Relaxed structures: Fm-3m ScN(100) on P42/mnm TiO2(100)

4 cells of ScN(100) on 3 of TiO2(100), with [001] along [010]; the film is strained by +1.9% and −1.5% in the plane and +0.2% along its normal. The learned potential PET-MAD placed the film on the substrate, for up to three pairs of terminations. DFT then relaxed up to 6 Å on each side of the interface, with the rest of the substrate held and the rest of the film rigid, and the same atoms of each slab alone.

The interface (40 N, 48 O, 40 Sc and 24 Ti atoms), relaxed in r2SCAN+rVV10:
152
Lattice="0 4.5875 0 -8.8722 0 0 0 0 53.76" pbc="T T F"
O -5.917 1.715 6.689
O -2.959 1.715 6.689
O -0.002 1.715 6.689
Ti -7.397 2.211 7.664
Ti -4.44 2.211 7.664
Ti -1.482 2.211 7.664
O -8.87 3.413 8.446
O -5.912 3.413 8.446
O -2.955 3.413 8.446
O -7.392 1.005 9.032
O -4.435 1.005 9.032
O -1.478 1.005 9.032
Ti -5.925 4.555 9.906
Ti -2.967 4.555 9.906
Ti -0.01 4.555 9.906
O -7.394 3.74 10.801
O -4.437 3.74 10.801
O -1.479 3.74 10.801
O -5.914 1.45 11.315
O -2.957 1.45 11.315
O 0.001 1.45 11.315
Ti -7.394 2.294 12.219
Ti -4.436 2.294 12.219
Ti -1.479 2.294 12.219
O -5.915 3.192 13.117
O -2.957 3.192 13.117
O 0 3.192 13.117
O -7.394 0.898 13.615
O -4.436 0.898 13.615
O -1.479 0.898 13.615
Ti -5.915 0 14.513
Ti -2.957 0 14.513
Ti 0 0 14.513
O -7.394 3.689 15.411
O -4.436 3.689 15.411
O -1.479 3.689 15.411
O -5.915 1.396 15.909
O -2.957 1.396 15.909
O 0 1.396 15.909
Ti -7.394 2.294 16.807
Ti -4.436 2.294 16.807
Ti -1.479 2.294 16.807
O -5.915 3.192 17.705
O -2.957 3.192 17.705
O 0 3.192 17.705
O -7.394 0.898 18.203
O -4.436 0.898 18.203
O -1.479 0.898 18.203
Ti -5.915 0 19.101
Ti -2.957 0 19.101
Ti 0 0 19.101
O -7.393 3.744 20.009
O -4.432 3.722 20.036
O -1.483 3.723 20.035
O -5.881 1.455 20.498
O -0.033 1.455 20.498
O -2.957 1.409 20.558
Ti -7.393 2.305 21.406
Ti -4.45 2.277 21.383
Ti -1.464 2.277 21.383
O -2.957 3.278 22.289
O -8.851 3.268 22.356
O -5.935 3.267 22.355
O -7.393 0.981 22.649
O -4.43 1.073 22.931
O -1.483 1.074 22.93
Ti -5.878 0.007 23.636
Ti -0.035 0.009 23.636
Ti -2.956 4.423 23.663
O -4.462 3.846 24.624
O -1.451 3.849 24.625
O -7.392 4.559 24.778
Sc -7.385 0.885 26.931
Sc -5.134 3.167 26.938
Sc -0.763 3.167 26.94
N -5.156 0.916 27.01
N -0.74 0.916 27.01
N -7.384 3.078 27.048
Sc -2.948 0.899 27.084
N -2.948 3.14 27.096
N -7.384 0.86 29.199
Sc -5.189 0.88 29.191
N -2.948 0.879 29.21
Sc -0.707 0.88 29.191
Sc -7.384 3.173 29.171
N -5.168 3.185 29.202
Sc -2.948 3.179 29.22
N -0.728 3.185 29.202
Sc -7.384 0.883 31.436
Sc -2.948 0.885 31.445
Sc -5.172 3.176 31.432
Sc -0.724 3.176 31.433
N -5.167 0.887 31.451
N -0.729 0.887 31.451
N -7.384 3.17 31.461
N -2.948 3.175 31.463
N -7.384 0.884 33.681
Sc -5.166 0.884 33.681
N -2.948 0.884 33.681
Sc -0.73 0.884 33.681
Sc -7.384 3.177 33.681
N -5.166 3.177 33.681
Sc -2.948 3.177 33.681
N -0.73 3.177 33.681
Sc -7.384 0.884 35.938
N -5.166 0.884 35.938
Sc -2.948 0.884 35.938
N -0.73 0.884 35.938
N -7.384 3.177 35.938
Sc -5.166 3.177 35.938
N -2.948 3.177 35.938
Sc -0.73 3.177 35.938
N -7.384 0.884 38.194
Sc -5.166 0.884 38.194
N -2.948 0.884 38.194
Sc -0.73 0.884 38.194
Sc -7.384 3.177 38.194
N -5.166 3.177 38.194
Sc -2.948 3.177 38.194
N -0.73 3.177 38.194
Sc -7.384 0.884 40.451
N -5.166 0.884 40.451
Sc -2.948 0.884 40.451
N -0.73 0.884 40.451
N -7.384 3.177 40.451
Sc -5.166 3.177 40.451
N -2.948 3.177 40.451
Sc -0.73 3.177 40.451
N -7.384 0.884 42.707
Sc -5.166 0.884 42.707
N -2.948 0.884 42.707
Sc -0.73 0.884 42.707
Sc -7.384 3.177 42.707
N -5.166 3.177 42.707
Sc -2.948 3.177 42.707
N -0.73 3.177 42.707
Sc -7.382 0.885 44.925
N -5.166 0.883 44.941
Sc -2.946 0.885 44.925
N -0.73 0.883 44.941
N -7.384 3.176 44.941
Sc -5.164 3.179 44.925
N -2.948 3.176 44.941
Sc -0.728 3.179 44.925
N -7.383 0.883 47.125
Sc -5.165 0.882 47.097
N -2.947 0.883 47.125
Sc -0.729 0.882 47.097
Sc -7.383 3.176 47.097
N -5.165 3.176 47.125
Sc -2.947 3.176 47.097
N -0.729 3.176 47.125

The strained slab of Fm-3m ScN(100) alone (40 N and 40 Sc atoms), relaxed in r2SCAN+rVV10:
80
Lattice="0 4.5875 0 -8.8722 0 0 0 0 33.6" pbc="T T F"
Sc -7.382 0.903 6.74
N -5.165 0.905 6.733
Sc -2.946 0.903 6.74
N -0.728 0.905 6.733
N -7.383 3.199 6.733
Sc -5.165 3.197 6.74
N -2.946 3.199 6.733
Sc -0.728 3.197 6.74
N -7.383 0.904 8.911
Sc -5.165 0.903 8.918
N -2.946 0.904 8.911
Sc -0.728 0.903 8.918
Sc -7.383 3.197 8.918
N -5.165 3.198 8.911
Sc -2.946 3.197 8.918
N -0.728 3.198 8.911
Sc -7.383 0.903 11.161
N -5.165 0.904 11.161
Sc -2.946 0.903 11.161
N -0.728 0.904 11.161
N -7.382 3.198 11.161
Sc -5.165 3.197 11.161
N -2.946 3.198 11.161
Sc -0.728 3.197 11.161
N -7.383 0.904 13.395
Sc -5.165 0.904 13.395
N -2.946 0.904 13.395
Sc -0.728 0.904 13.395
Sc -7.383 3.197 13.395
N -5.165 3.197 13.395
Sc -2.946 3.197 13.395
N -0.728 3.197 13.395
Sc -7.383 0.904 15.652
N -5.165 0.904 15.652
Sc -2.946 0.904 15.652
N -0.728 0.904 15.652
N -7.383 3.197 15.652
Sc -5.165 3.197 15.652
N -2.946 3.197 15.652
Sc -0.728 3.197 15.652
N -7.383 0.904 17.908
Sc -5.165 0.904 17.908
N -2.946 0.904 17.908
Sc -0.728 0.904 17.908
Sc -7.383 3.197 17.908
N -5.165 3.197 17.908
Sc -2.946 3.197 17.908
N -0.728 3.197 17.908
Sc -7.383 0.904 20.165
N -5.165 0.904 20.165
Sc -2.946 0.904 20.165
N -0.728 0.904 20.165
N -7.383 3.197 20.165
Sc -5.165 3.197 20.165
N -2.946 3.197 20.165
Sc -0.728 3.197 20.165
N -7.383 0.904 22.421
Sc -5.165 0.904 22.421
N -2.946 0.904 22.421
Sc -0.728 0.904 22.421
Sc -7.383 3.197 22.421
N -5.165 3.197 22.421
Sc -2.946 3.197 22.421
N -0.728 3.197 22.421
Sc -7.38 0.905 24.639
Sc -2.944 0.905 24.639
Sc -5.162 3.199 24.639
Sc -0.726 3.199 24.639
N -5.165 0.903 24.655
N -0.729 0.903 24.655
N -7.383 3.196 24.655
N -2.947 3.196 24.655
N -7.382 0.903 26.839
Sc -5.164 0.902 26.811
N -2.946 0.903 26.839
Sc -0.728 0.902 26.811
Sc -7.382 3.196 26.811
N -5.164 3.196 26.839
Sc -2.946 3.196 26.811
N -0.728 3.196 26.839
